Relaxed crystal structures

K3NaFeCl6 (C2/m), relaxed in r2SCAN+U+rVV10:
{"group": "C2/m", "cell": {"a": 8.601, "b": 12.632, "c": 6.71, "beta": 121.99}, "sites": [["K", "2a", 0, 0, 0], ["K", "4f", 0.25, 0.25, 0.5], ["Na", "2b", 0, 0.5, 0], ["Fe", "2d", 0, 0.5, 0.5], ["Cl", "4i", 0.2215, 0, 0.5359], ["Cl", "8j", 0.1387, 0.3608, 0.8123]]}

FeOCl (Pmmn), relaxed in r2SCAN+U+rVV10:
{"group": "Pmmn", "origin": 2, "cell": {"a": 3.779, "b": 3.297, "c": 7.9}, "sites": [["Fe", "2b", 0.25, 0.75, 0.1155], ["O", "2a", 0.25, 0.25, 0.952], ["Cl", "2a", 0.25, 0.25, 0.332]]}

FeCl2 (C2/m), relaxed in r2SCAN+U+rVV10:
{"group": "C2/m", "cell": {"a": 6.283, "b": 3.543, "c": 6.211, "beta": 110.33}, "sites": [["Fe", "2a", 0, 0, 0], ["Cl", "4i", 0.2529, 0, 0.7629]]}

FeNbCl6 (C2), relaxed in r2SCAN+U+rVV10:
{"group": "C2", "cell": {"a": 6.095, "b": 11.064, "c": 5.831, "beta": 90.48}, "sites": [["Fe", "2a", 0, 0, 0], ["Nb", "2a", 0, 0.6785, 0], ["Cl", "4c", 0.1534, 0.8348, 0.7628], ["Cl", "4c", 0.1773, 0.5177, 0.764], ["Cl", "4c", 0.1861, 0.1647, 0.7579]]}

K2FeCl6 (Fm-3m), relaxed in r2SCAN+U+rVV10:
{"group": "Fm-3m", "cell": {"a": 9.571}, "sites": [["K", "8c", 0.25, 0.25, 0.25], ["Fe", "4a", 0, 0, 0], ["Cl", "24e", 0.2433, 0, 0]]}

FeRuCl6 (P312), relaxed in r2SCAN+U+rVV10:
{"group": "P312", "cell": {"a": 6.006, "c": 5.797}, "sites": [["Ru", "1a", 0, 0, 0], ["Fe", "1c", "1/3", "2/3", 0], ["Cl", "6l", 0.0134, 0.3289, 0.2327]]}

FeTiCl4 (C2/m), relaxed in r2SCAN+U+rVV10:
{"group": "C2/m", "cell": {"a": 6.235, "b": 3.677, "c": 11.615, "beta": 90.24}, "sites": [["Fe", "2a", 0, 0, 0], ["Ti", "2c", 0, 0, 0.5], ["Cl", "4i", 0.3286, 0, 0.8832], ["Cl", "4i", 0.3366, 0, 0.3768]]}

FePdCl6 (C2), relaxed in r2SCAN+U+rVV10:
{"group": "C2", "cell": {"a": 6.169, "b": 10.328, "c": 5.842, "beta": 89.73}, "sites": [["Fe", "2a", 0, 0, 0], ["Pd", "2a", 0, 0.6587, 0], ["Cl", "4c", 0.1414, 0.8233, 0.7699], ["Cl", "4c", 0.1694, 0.4996, 0.7757], ["Cl", "4c", 0.1586, 0.1484, 0.7519]]}

FePdCl6 (C2), relaxed in r2SCAN+U+rVV10:
{"group": "C2", "cell": {"a": 8.446, "b": 8.984, "c": 6.431, "beta": 113.63}, "sites": [["Pd", "2a", 0, 0, 0], ["Fe", "2a", 0, 0.3635, 0], ["Cl", "4c", 0.0874, 0.196, 0.2851], ["Cl", "4c", 0.0846, 0.8249, 0.2765], ["Cl", "4c", 0.2003, 0.5179, 0.0014]]}
